Relaxed structures from a DFT study of these cases:
- the sublimation Zn4(OtBu)4(Et)4(s) → Zn4(OtBu)4(Et)4(g); molecular crystal, 2 formula units per primitive cell, an ordered model of a disordered crystal
- the sublimation 1/4 Zn4(OtBu)4(Et)4(s) → ZnC6H14O(g); molecular crystal, 2 formula units per primitive cell, an ordered model of a disordered crystal
- solid Zn4(OtBu)4(Et)4; molecular crystal, 2 formula units per primitive cell, an ordered model of a disordered crystal
- gaseous Zn4(OtBu)4(Et)4; 2 formula units per primitive cell, an ordered model of a disordered crystal
- gaseous ZnC6H14O, the monomer of Zn4(OtBu)4(Et)4; 2 formula units per primitive cell, an ordered model of a disordered crystal

They can include metastable forms, forms that only their symmetry keeps from distorting, and reference structures, such as a clean host or a free molecule. Many lattices were held, and may come from another functional.

The crystal (ZnC6H14O), relaxed in rev-vdW-DF2 with the lattice free:
{"group": "P-1", "cell": {"a": 9.815, "b": 10.266, "c": 17.24, "alpha": 95.38, "beta": 99.4, "gamma": 114.15}, "sites": [["C", "2i", 0.0381, 0.3788, 0.1011], ["C", "2i", 0.0451, 0.9842, 0.6318], ["C", "2i", 0.1396, 0.3913, 0.5683], ["C", "2i", 0.1425, 0.5839, 0.3238], ["C", "2i", 0.1619, 0.3643, 0.7912], ["C", "2i", 0.1775, 0.8285, 0.6722], ["C", "2i", 0.1859, 0.0277, 0.8702], ["C", "2i", 0.1869, 0.1051, 0.951], ["C", "2i", 0.1908, 0.9619, 0.6352], ["C", "2i", 0.1958, 0.8225, 0.1344], ["C", "2i", 0.2093, 0.4171, 0.1133], ["C", "2i", 0.2225, 0.9456, 0.5518], ["C", "2i", 0.2711, 0.3491, 0.5637], ["C", "2i", 0.2872, 0.4353, 0.3519], ["C", "2i", 0.2984, 0.589, 0.3583], ["C", "2i", 0.3365, 0.4449, 0.815], ["C", "2i", 0.3585, 0.6688, 0.445], ["C", "2i", 0.36, 0.8673, 0.1241], ["C", "2i", 0.3609, 0.7995, 0.0415], ["C", "2i", 0.3683, 0.9963, 0.3638], ["C", "2i", 0.3912, 0.4801, 0.9058], ["C", "2i", 0.3939, 0.5842, 0.7802], ["C", "2i", 0.3947, 0.1488, 0.3494], ["C", "2i", 0.4463, 0.0326, 0.1375], ["H", "2i", 0.0035, 0.6399, 0.8433], ["H", "2i", 0.0107, 0.4651, 0.0794], ["H", "2i", 0.0247, 0.0006, 0.6922], ["H", "2i", 0.0321, 0.7215, 0.9433], ["H", "2i", 0.046, 0.3087, 0.5889], ["H", "2i", 0.0542, 0.0795, 0.6045], ["H", "2i", 0.0555, 0.1111, 0.4043], ["H", "2i", 0.0568, 0.5219, 0.3564], ["H", "2i", 0.0687, 0.9808, 0.8321], ["H", "2i", 0.0857, 0.7292, 0.6339], ["H", "2i", 0.0876, 0.4065, 0.5097], ["H", "2i", 0.1024, 0.5308, 0.2606], ["H", "2i", 0.1094, 0.4326, 0.8134], ["H", "2i", 0.1138, 0.0291, 0.9846], ["H", "2i", 0.1207, 0.2639, 0.8164], ["H", "2i", 0.1224, 0.3354, 0.7256], ["H", "2i", 0.1261, 0.8526, 0.5114], ["H", "2i", 0.1327, 0.8596, 0.0896], ["H", "2i", 0.1341, 0.7035, 0.1268], ["H", "2i", 0.1445, 0.1886, 0.9441], ["H", "2i", 0.1487, 0.6939, 0.3278], ["H", "2i", 0.1508, 0.8363, 0.7317], ["H", "2i", 0.1779, 0.494, 0.6101], ["H", "2i", 0.1952, 0.8704, 0.1943], ["H", "2i", 0.2101, 0.9334, 0.8792], ["H", "2i", 0.2109, 0.3729, 0.3888], ["H", "2i", 0.2291, 0.3246, 0.1316], ["H", "2i", 0.2317, 0.2538, 0.5157], ["H", "2i", 0.2396, 0.0437, 0.5258], ["H", "2i", 0.2414, 0.3773, 0.2895], ["H", "2i", 0.2422, 0.428, 0.0551], ["H", "2i", 0.2436, 0.9276, 0.3532], ["H", "2i", 0.278, 0.615, 0.4821], ["H", "2i", 0.2856, 0.8172, 0.6784], ["H", "2i", 0.2965, 0.6806, 0.0318], ["H", "2i", 0.3028, 0.161, 0.99], ["H", "2i", 0.3075, 0.84, 0.9942], ["H", "2i", 0.326, 0.9273, 0.5544], ["H", "2i", 0.3381, 0.5441, 0.9324], ["H", "2i", 0.3414, 0.1485, 0.2878], ["H", "2i", 0.3454, 0.1986, 0.3896], ["H", "2i", 0.3458, 0.657, 0.8021], ["H", "2i", 0.3597, 0.5602, 0.7145], ["H", "2i", 0.36, 0.3799, 0.9311], ["H", "2i", 0.3636, 0.4371, 0.5452], ["H", "2i", 0.3722, 0.7813, 0.4485], ["H", "2i", 0.3879, 0.0777, 0.0954], ["H", "2i", 0.4006, 0.4381, 0.3729], ["H", "2i", 0.4132, 0.002, 0.4278], ["H", "2i", 0.436, 0.9339, 0.871], ["H", "2i", 0.4519, 0.0802, 0.1986], ["H", "2i", 0.4701, 0.6712, 0.4706], ["H", "2i", 0.4793, 0.8267, 0.0358], ["H", "2i", 0.4803, 0.3576, 0.2022], ["H", "2i", 0.4824, 0.7768, 0.6402], ["H", "2i", 0.4837, 0.4563, 0.0767], ["O", "2i", 0.3195, 0.0895, 0.6851], ["O", "2i", 0.3999, 0.3507, 0.7828], ["O", "2i", 0.4054, 0.6681, 0.311], ["O", "2i", 0.4378, 0.8148, 0.1843], ["Zn", "2i", 0.3293, 0.1404, 0.807], ["Zn", "2i", 0.3608, 0.5927, 0.1895], ["Zn", "2i", 0.3658, 0.299, 0.6597], ["Zn", "2i", 0.4556, 0.8871, 0.3043]]}

A free molecule (24 C, 56 H, 4 O and 4 Zn atoms), relaxed in rev-vdW-DF2:
88
pbc="F F F"
H -3.559 -0.677 -1.57
H -3.6 -1.506 0.013
H -4.116 -2.368 -1.459
H -2.412 -4.243 -1.025
H -1.943 -3.412 0.483
H -0.703 -3.82 -0.738
H -1.744 -1.237 -3.252
H -2.333 -2.92 -3.269
H -0.616 -2.585 -2.925
H 1.756 0.109 3.524
H 2.295 -1.439 4.223
H 0.583 -1.217 3.776
H 3.574 -1.571 0.667
H 4.066 -1.723 2.375
H 3.569 -0.136 1.731
H 1.859 -3.405 0.999
H 0.579 -3.222 2.234
H 2.258 -3.561 2.729
H 1.99 3.197 -1.163
H 0.546 3.12 -2.214
H 2.161 3.338 -2.932
H 3.334 -0.185 -2.084
H 3.577 1.243 -1.038
H 3.866 1.363 -2.794
H 1.323 -0.28 -3.654
H 1.847 1.245 -4.414
H 0.201 1.107 -3.741
H -1.262 1.277 3.492
H -1.726 2.998 3.569
H -0.089 2.544 3.027
H -0.356 3.784 0.83
H -1.969 4.33 1.362
H -1.79 3.477 -0.194
H -3.284 0.833 2.024
H -3.469 1.694 0.467
H -3.743 2.556 2.005
H 2.891 -3.733 -3.553
H 2.949 -1.964 -3.526
H 1.413 -2.794 -3.818
H -3.932 -2.467 3.669
H -3.644 -2.83 1.96
H -4.123 -1.198 2.449
H -2.912 3.393 -3.773
H -1.196 2.958 -3.783
H -1.879 3.827 -2.401
H 3.551 3.447 3.224
H 3.484 1.677 3.2
H 2.056 2.61 3.675
H 3.033 -2.899 -1.175
H 1.542 -3.784 -1.451
H -1.454 -2.583 3.207
H -1.923 -0.982 3.756
H -2.627 0.94 -3.251
H -3.37 1.793 -1.908
H 3.339 2.612 0.852
H 1.955 3.593 1.304
C -3.393 -1.638 -1.06
C -1.741 -3.481 -0.598
C -1.643 -2.221 -2.77
C 1.618 -0.983 3.483
C 3.368 -1.218 1.69
C 1.636 -3.015 2.003
C 1.604 2.833 -2.127
C 3.221 0.909 -2.025
C 1.252 0.817 -3.591
C -1.15 2.254 2.996
C -1.426 3.523 0.844
C -3.124 1.793 1.508
C 2.342 -2.833 -3.225
C -3.501 -2.061 2.737
C -2.085 3.032 -3.136
C 2.905 2.587 2.971
C -1.959 -2.126 -1.276
C 1.917 -1.512 2.079
C 1.761 1.315 -2.237
C -1.645 2.184 1.55
C 2.07 -2.849 -1.715
C -2.023 -1.684 2.908
C -2.422 1.692 -2.468
C 2.449 2.625 1.507
O -1.047 -1.158 -0.673
O 1.04 -0.828 1.133
O 0.955 0.691 -1.19
O -0.876 1.16 0.848
Zn 1.031 -1.374 -0.907
Zn -1.06 -0.867 1.388
Zn -1.119 0.886 -1.219
Zn 1.224 1.22 0.85

A free molecule (24 C, 56 H, 4 O and 4 Zn atoms), relaxed in rev-vdW-DF2:
88
pbc="F F F"
H -3.483 -0.523 -1.633
H -3.598 -1.407 -0.084
H -4.08 -2.204 -1.605
H -2.41 -4.126 -1.124
H -1.976 -3.319 0.407
H -0.705 -3.728 -0.781
H -1.625 -1.104 -3.293
H -2.257 -2.77 -3.353
H -0.543 -2.486 -2.949
H 1.694 0.069 3.595
H 2.203 -1.502 4.265
H 0.504 -1.252 3.786
H 3.564 -1.56 0.74
H 4.013 -1.755 2.455
H 3.546 -0.148 1.835
H 1.825 -3.382 0.985
H 0.516 -3.215 2.191
H 2.178 -3.584 2.721
H 2.045 3.274 -1.005
H 0.65 3.229 -2.124
H 2.301 3.452 -2.76
H 3.416 -0.095 -1.976
H 3.633 1.3 -0.882
H 3.978 1.47 -2.624
H 1.423 -0.136 -3.598
H 2.023 1.387 -4.305
H 0.35 1.291 -3.696
H -1.757 3.005 3.616
H -0.115 2.53 3.111
H -1.326 1.277 3.512
H -1.701 3.581 -0.133
H -0.296 3.83 0.945
H -1.915 4.39 1.441
H -3.307 0.905 1.981
H -3.435 1.799 0.438
H -3.738 2.635 1.984
H 2.958 -3.604 -3.554
H 3.056 -1.839 -3.46
H 1.512 -2.62 -3.83
H -4.019 -2.43 3.551
H -3.705 -2.75 1.838
H -4.165 -1.124 2.364
H -3.218 2.195 -4.353
H -3.251 0.571 -3.649
H -1.762 1.186 -4.382
H 2.012 2.556 3.812
H 3.528 3.385 3.422
H 3.439 1.618 3.347
H 3.042 -2.862 -1.143
H 1.539 -3.697 -1.498
H -1.535 -2.578 3.13
H -1.987 -0.987 3.719
H -3.111 2.332 -1.834
H -1.664 3.003 -2.569
H 3.366 2.619 1.023
H 1.983 3.606 1.469
C -3.356 -1.506 -1.154
C -1.743 -3.378 -0.668
C -1.565 -2.097 -2.822
C 1.547 -1.02 3.523
C 3.336 -1.227 1.764
C 1.58 -3.014 1.992
C 1.703 2.934 -1.994
C 3.307 0.998 -1.888
C 1.385 0.961 -3.515
C -1.18 2.262 3.042
C -1.37 3.589 0.917
C -3.117 1.871 1.489
C 2.42 -2.703 -3.21
C -3.564 -2.006 2.639
C -2.628 1.473 -3.761
C 2.878 2.541 3.129
C -1.925 -2.014 -1.338
C 1.874 -1.516 2.113
C 1.855 1.417 -2.133
C -1.634 2.236 1.581
C 2.099 -2.768 -1.711
C -2.083 -1.661 2.848
C -2.207 2.054 -2.405
C 2.46 2.626 1.655
O -1.018 -1.063 -0.699
O 1.027 -0.8 1.163
O 1.015 0.772 -1.127
O -0.864 1.215 0.877
Zn 1.072 -1.293 -0.888
Zn -1.076 -0.812 1.374
Zn -1.075 0.964 -1.206
Zn 1.234 1.257 0.927

A free molecule (6 C, 14 H, 1 O and 1 Zn atoms), relaxed in rev-vdW-DF2:
22
pbc="F F F"
H -2.519 -3.243 -2.456
H -0.922 -3.058 -1.708
H -1.571 -1.772 -2.74
H 1.125 1.658 2.887
H 0.473 2.951 1.849
H 2.206 2.517 1.749
H 1.58 -0.847 0.112
H 1.744 -0.589 1.873
H 2.863 0.221 0.737
H 0.659 0.979 -1.354
H 1.898 2.133 -0.798
H 0.165 2.542 -0.641
H -2.79 -2.635 -0.014
H -3.436 -1.354 -1.042
O -0.486 0.638 1.099
Zn -1.395 -0.58 0.155
C -1.842 -2.516 -1.976
C 1.189 2.117 1.89
C 1.82 -0.101 0.89
C 0.899 1.725 -0.576
C -2.504 -1.867 -0.751
C 0.846 1.081 0.815

A free molecule (6 C, 14 H, 1 O and 1 Zn atoms), relaxed in rev-vdW-DF2:
22
pbc="F F F"
H 2.851 -2.61 -2.864
H 2.802 -2.231 -1.133
H 2.56 -0.946 -2.328
H -3.023 1.057 1.513
H -1.929 2.067 2.506
H -2.029 0.303 2.786
H 1.245 0.675 0.964
H 0.476 0.045 2.449
H 0.635 1.808 2.197
H -0.159 1.742 -0.834
H -0.834 2.926 0.317
H -1.93 1.876 -0.63
H 0.631 -3.345 -1.895
H 0.389 -2.067 -3.086
O -1.183 -0.448 0.428
Zn -0.162 -1.261 -0.796
C 2.337 -2 -2.103
C -2.045 1.088 2.015
C 0.437 0.846 1.696
C -0.966 1.914 -0.1
C 0.826 -2.279 -2.097
C -0.927 0.841 0.996
